Relaxed crystal structures

Ba2RuO3 (Immm), relaxed in r2SCAN:
{"group": "Immm", "cell": {"a": 3.923, "b": 4.001, "c": 13.444}, "sites": [["Ba", "4i", 0, 0, 0.3534], ["Ru", "2a", 0, 0, 0], ["O", "2b", 0, 0.5, 0.5], ["O", "4i", 0, 0, 0.1542]]}

Ba5Ru2O10 (P63/mmc), relaxed in r2SCAN:
{"group": "P6_3/mmc", "cell": {"a": 5.969, "c": 17.891}, "sites": [["Ba", "2c", "1/3", "2/3", 0.25], ["Ba", "4e", 0, 0, 0.1355], ["Ba", "4f", "1/3", "2/3", 0.0155], ["Ru", "4f", "1/3", "2/3", 0.6733], ["O", "2a", 0, 0, 0], ["O", "6h", 0.813, 0.626, 0.25], ["O", "12k", 0.4878, 0.9756, 0.6165]]}

Ba3Ru2O8 (C2/m), relaxed in r2SCAN:
{"group": "C2/m", "cell": {"a": 10.194, "b": 5.852, "c": 7.974, "beta": 115}, "sites": [["Ba", "2a", 0, 0, 0], ["Ba", "4i", 0.2034, 0, 0.6091], ["Ru", "4i", 0.4034, 0, 0.2128], ["O", "4i", 0.2659, 0, 0.3043], ["O", "4i", 0.3081, 0, 0.9644], ["O", "8j", 0.0234, 0.2546, 0.3066]]}
